Relaxed structures: Im-3m Ta(110) on P6/mmm Li3N(10-10)

9 cells of Ta(110) on 5 of Li3N(10-10), with [1-12] along [2-423]; the film is strained by +3.2% and −2.4% in the plane and +0.0% along its normal. The learned potential PET-MAD placed the film on the substrate, for up to three pairs of terminations. DFT then relaxed up to 6 Å on each side of the interface, with the rest of the substrate held and the rest of the film rigid, and the same atoms of each slab alone.

The interface (Li120N40Ta45), relaxed in r2SCAN+rVV10:
205
Lattice="-7.2212 3.8532 0 -3.6106 -7.7063 0 0 0 48" pbc="T T F"
Li -3.608 -5.784 6.777
Li -7.218 -1.931 6.777
Li -3.608 -1.931 6.777
Li -7.218 1.922 6.777
Li -3.608 1.922 6.777
N -5.417 -5.782 7.83
Li -9.023 -3.854 7.777
Li -5.412 -3.854 7.777
N -9.027 -1.928 7.83
N -5.417 -1.928 7.83
N -1.806 -1.928 7.83
Li -9.023 -0.001 7.777
Li -5.412 -0.001 7.777
Li -1.801 -0.001 7.777
N -5.416 1.925 7.83
Li -3.614 -5.782 8.866
Li -7.224 -1.929 8.866
Li -3.614 -1.929 8.866
Li -7.224 1.924 8.866
Li -3.614 1.924 8.866
Li -5.422 -5.778 9.889
Li -9.032 -1.925 9.889
Li -5.422 -1.925 9.889
Li -1.811 -1.925 9.889
Li -5.422 1.928 9.889
Li -3.61 -7.705 10.93
N -3.611 -5.779 10.929
Li -7.221 -3.851 10.93
Li -3.61 -3.851 10.93
N -7.222 -1.925 10.929
N -3.611 -1.925 10.929
Li -7.221 0.002 10.93
Li -3.61 0.002 10.93
N -7.222 1.928 10.929
N -3.611 1.928 10.929
Li -5.416 -5.78 11.955
Li -9.027 -1.927 11.955
Li -5.416 -1.927 11.955
Li -1.805 -1.927 11.955
Li -5.416 1.927 11.955
Li -3.611 -5.78 12.997
Li -7.221 -1.927 12.997
Li -3.611 -1.927 12.997
Li -7.221 1.927 12.997
Li -3.611 1.927 12.997
N -5.416 -5.78 14.04
Li -9.026 -3.853 14.04
Li -5.416 -3.853 14.04
Li -1.805 -3.853 14.04
N -9.027 -1.927 14.04
N -5.416 -1.927 14.04
N -1.805 -1.927 14.04
Li -5.416 0 14.04
Li -1.805 0 14.04
N -5.416 1.927 14.04
Li -3.611 -5.78 15.082
Li -7.221 -1.927 15.082
Li -3.611 -1.927 15.082
Li -7.221 1.927 15.082
Li -3.611 1.927 15.082
Li -5.416 -5.78 16.124
Li -9.027 -1.927 16.124
Li -5.416 -1.927 16.124
Li -1.805 -1.927 16.124
Li -5.416 1.927 16.124
N -3.611 -5.78 17.167
Li -7.221 -3.853 17.167
Li -3.611 -3.853 17.167
N -7.221 -1.927 17.167
N -3.611 -1.927 17.167
Li -7.221 0 17.167
Li -3.611 0 17.167
Li 0 0 17.167
N -7.221 1.927 17.167
N -3.611 1.927 17.167
Li -5.416 -5.78 18.209
Li -9.027 -1.927 18.209
Li -5.416 -1.927 18.209
Li -1.805 -1.927 18.209
Li -5.416 1.927 18.209
Li -3.611 -5.78 19.251
Li -7.221 -1.927 19.251
Li -3.611 -1.927 19.251
Li -7.221 1.927 19.251
Li -3.611 1.927 19.251
N -5.416 -5.78 20.294
Li -9.026 -3.853 20.294
Li -5.416 -3.853 20.294
Li -1.805 -3.853 20.294
N -9.027 -1.927 20.294
N -5.416 -1.927 20.294
N -1.805 -1.927 20.294
Li -5.416 0 20.294
Li -1.805 0 20.294
N -5.416 1.927 20.294
Li -3.611 -5.78 21.336
Li -7.221 -1.927 21.336
Li -3.611 -1.927 21.336
Li -7.221 1.927 21.336
Li -3.611 1.927 21.336
Li -5.416 -5.78 22.378
Li -9.027 -1.927 22.378
Li -5.416 -1.927 22.378
Li -1.805 -1.927 22.378
Li -5.416 1.927 22.378
N -3.611 -5.78 23.42
Li -7.221 -3.853 23.42
Li -3.611 -3.853 23.42
N -7.221 -1.927 23.42
N -3.611 -1.927 23.42
Li -7.221 0 23.42
Li -3.611 0 23.42
Li 0 0 23.42
N -7.221 1.927 23.42
N -3.611 1.927 23.42
Li -5.416 -5.78 24.463
Li -9.027 -1.927 24.463
Li -5.416 -1.927 24.463
Li -1.805 -1.927 24.463
Li -5.416 1.927 24.463
Li -3.611 -5.78 25.505
Li -7.221 -1.927 25.505
Li -3.611 -1.927 25.505
Li -7.221 1.927 25.505
Li -3.611 1.927 25.505
Li -1.417 -0.054 25.992
Li -5.292 -0.008 26.137
N -5.331 -5.932 26.419
Li -5.296 -3.874 26.382
Li -1.8 -3.796 26.412
N -5.548 1.829 26.416
N -8.991 -1.885 26.529
N -5.481 -1.911 26.469
Li -9.069 -3.887 26.627
N -1.866 -1.83 26.57
Li -7.2 -2.701 27.597
Li -3.524 -5.779 27.667
Li -3.972 -2.067 27.725
Li -2.587 0.24 27.673
Li -7.213 1.997 27.697
Li -6.378 -0.789 27.923
Li -6.013 -5.291 28.02
Li -4.532 1.888 27.979
Li -8.829 -1.307 28.549
Li -1.965 -2.324 28.61
Li -10.565 -3.812 29.344
Li -5.511 -2.677 29.523
N -3.111 1.132 29.549
N -3.04 -5.862 29.742
N -3.656 -2.004 29.744
N -7.083 -1.492 29.655
Li -4.569 -0.255 29.726
Li -4.935 -5.896 29.848
Li -8.487 -2.925 29.792
Li -2.257 -0.631 29.776
N -7.694 2.234 29.765
Li -6.995 -4.7 30.016
Li -3.507 -3.965 29.986
Li -7.475 0.35 30.109
Li -5.697 2.075 30.07
Ta -3.184 -6.175 31.719
Ta -6.982 -1.812 31.651
Ta -3.815 -1.8 31.709
Ta -0.593 -1.218 31.725
Ta -2.975 1.004 31.686
Ta -8.397 -4.378 32.347
Ta -5.255 -4.185 32.302
Ta -1.832 -3.772 32.436
Ta -5.753 0.589 32.427
Ta -4.758 -6.475 34.313
Ta -2.271 -1.338 34.315
Ta -8.724 -2.173 34.361
Ta -5.448 -1.769 34.368
Ta -6.411 2.967 34.447
Ta -6.724 -4.313 34.492
Ta -3.512 -3.915 34.467
Ta -7.47 0.374 34.496
Ta -4.22 0.818 34.503
Ta -3.09 -6.248 36.74
Ta -8.306 -4.536 36.74
Ta -5.096 -4.108 36.74
Ta -1.887 -3.679 36.74
Ta -7.102 -1.967 36.74
Ta -3.893 -1.539 36.74
Ta -0.683 -1.111 36.74
Ta -5.898 0.602 36.74
Ta -2.689 1.03 36.74
Ta -4.696 -6.461 39.099
Ta -6.702 -4.321 39.099
Ta -3.492 -3.893 39.099
Ta -8.708 -2.18 39.099
Ta -5.498 -1.752 39.099
Ta -2.289 -1.324 39.099
Ta -7.504 0.389 39.099
Ta -4.295 0.817 39.099
Ta -6.301 2.957 39.099
Ta -3.094 -6.25 41.307
Ta -8.309 -4.538 41.307
Ta -5.1 -4.109 41.307
Ta -1.891 -3.681 41.307
Ta -7.106 -1.969 41.307
Ta -3.896 -1.541 41.307
Ta -0.687 -1.113 41.307
Ta -5.902 0.6 41.307
Ta -2.693 1.028 41.307

The strained slab of Im-3m Ta(110) alone (Ta45), relaxed in r2SCAN+rVV10:
45
Lattice="-7.2212 3.8532 0 -3.6106 -7.7063 0 0 0 22.4" pbc="T T F"
Ta -3.129 -6.254 6.661
Ta -8.344 -4.541 6.661
Ta -5.134 -4.113 6.661
Ta -1.925 -3.685 6.661
Ta -7.141 -1.972 6.661
Ta -3.931 -1.544 6.661
Ta -0.722 -1.116 6.661
Ta -5.937 0.596 6.661
Ta -2.728 1.025 6.661
Ta -4.733 -6.468 8.893
Ta -6.739 -4.327 8.892
Ta -3.53 -3.899 8.893
Ta -8.745 -2.186 8.893
Ta -5.536 -1.758 8.892
Ta -2.326 -1.33 8.893
Ta -7.542 0.382 8.893
Ta -4.332 0.811 8.892
Ta -6.338 2.951 8.893
Ta -3.129 -6.254 11.202
Ta -8.344 -4.541 11.202
Ta -5.135 -4.113 11.202
Ta -1.925 -3.685 11.202
Ta -7.141 -1.972 11.202
Ta -3.931 -1.544 11.202
Ta -0.722 -1.116 11.202
Ta -5.937 0.596 11.202
Ta -2.728 1.025 11.202
Ta -4.735 -6.467 13.561
Ta -6.74 -4.326 13.561
Ta -3.531 -3.898 13.561
Ta -8.746 -2.186 13.561
Ta -5.537 -1.757 13.561
Ta -2.328 -1.329 13.561
Ta -7.543 0.383 13.561
Ta -4.333 0.811 13.561
Ta -6.339 2.952 13.561
Ta -3.133 -6.256 15.769
Ta -8.348 -4.543 15.769
Ta -5.139 -4.115 15.769
Ta -1.929 -3.687 15.769
Ta -7.145 -1.974 15.769
Ta -3.935 -1.546 15.769
Ta -0.726 -1.118 15.769
Ta -5.941 0.594 15.769
Ta -2.732 1.023 15.769
